Relaxed structures: Fm-3m SrS(100) on F-43m TiNiSn(100)

2 cells of SrS(100) on 2 of TiNiSn(100), with [010] along [001]; the film is strained by −2.2% and −2.2% in the plane and +0.9% along its normal. The learned potential PET-MAD placed the film on the substrate, for up to three pairs of terminations. DFT then relaxed up to 6 Å on each side of the interface, with the rest of the substrate held and the rest of the film rigid, and the same atoms of each slab alone.

The interface (16 Ni, 12 S, 16 Sn, 12 Sr and 16 Ti atoms), relaxed in r2SCAN+rVV10:
72
Lattice="4.1671 4.1671 0 -4.1671 4.1671 0 0 0 53.76" pbc="T T F"
Ni 0.001 6.252 6.883
Sn -0.001 0.18 7.97
Sn -0.002 3.988 7.97
Ti -1.958 6.255 8.226
Ti 1.958 6.253 8.225
Ni -2.084 4.167 9.567
Ni 2.084 4.166 9.566
Ti 0 0.001 11.016
Ti 0 4.165 11.015
Sn -2.083 6.249 11.073
Sn 2.08 6.249 11.073
Ni 0 2.084 12.514
Ni 0 6.251 12.514
Sn 0 0 13.987
Ti -2.084 2.084 13.987
Ti 2.084 2.084 13.987
Sn 0 4.167 13.987
Ni -2.084 4.167 15.46
Ni 2.084 4.167 15.46
Ti 0 0 16.933
Sn -2.084 2.084 16.933
Sn 2.084 2.084 16.933
Ti 0 4.167 16.933
Ni 0 2.084 18.407
Ni 0 6.251 18.407
Sn 0 0 19.88
Ti -2.084 2.084 19.88
Ti 2.084 2.084 19.88
Sn 0 4.167 19.88
Ni -2.084 4.167 21.353
Ni 2.084 4.167 21.353
Ti 0 0 22.826
Sn -2.084 2.084 22.826
Sn 2.084 2.084 22.826
Ti 0 4.167 22.826
Ni 0 2.084 24.3
Ni 0 6.251 24.3
Ti -2.079 2.083 25.744
Ti 2.078 2.083 25.744
Sn -0.001 4.169 25.79
Sn -0.001 8.332 25.79
Ni -2.084 4.166 27.231
Ni 2.083 4.166 27.231
Sn -2.02 6.249 28.649
Sn 2.014 6.25 28.649
Ti -0.003 0.007 28.816
Ti -0.003 4.158 28.816
Ni -0.003 2.082 30.056
S -0.004 0.187 31.561
S -0.004 3.975 31.561
Sr -1.889 6.248 31.824
Sr 1.881 6.248 31.824
Sr -0.005 0.037 34.747
Sr -0.005 4.12 34.747
S -2.052 6.246 34.772
S 2.041 6.246 34.772
Sr 2.077 2.078 37.776
S -0.006 4.161 37.776
S 4.161 4.161 37.776
Sr 2.077 6.245 37.776
S 2.077 2.078 40.816
Sr -0.006 4.161 40.816
Sr 4.161 4.161 40.816
S 2.077 6.245 40.816
S -0.002 4.166 43.84
S 4.165 4.166 43.84
Sr 2.081 2.081 43.857
Sr 2.081 6.248 43.857
Sr -0.001 4.165 46.823
Sr -0.001 8.332 46.823
S 2.082 2.082 46.866
S 2.082 6.249 46.866

The strained slab of Fm-3m SrS(100) alone (12 S and 12 Sr atoms), relaxed in r2SCAN+rVV10:
24
Lattice="4.1671 4.1671 0 -4.1671 4.1671 0 0 0 28.8" pbc="T T F"
S -0.007 4.154 6.828
S -0.007 8.321 6.83
Sr -2.091 6.237 6.872
Sr 2.077 6.235 6.874
Sr -0.01 4.152 9.837
Sr -0.01 8.319 9.84
S -2.095 6.238 9.858
S 2.072 6.237 9.858
S -0.01 4.15 12.882
Sr -2.093 6.234 12.882
Sr 2.074 6.234 12.882
S -0.01 8.318 12.882
Sr -0.01 4.15 15.922
S -2.093 6.234 15.922
S 2.074 6.234 15.922
Sr -0.01 8.318 15.922
S -0.006 4.156 18.946
S -0.006 8.323 18.946
Sr -2.09 6.237 18.963
Sr 2.077 6.237 18.963
Sr -0.005 4.154 21.929
Sr -0.005 8.321 21.929
S -2.088 6.239 21.972
S 2.079 6.239 21.972
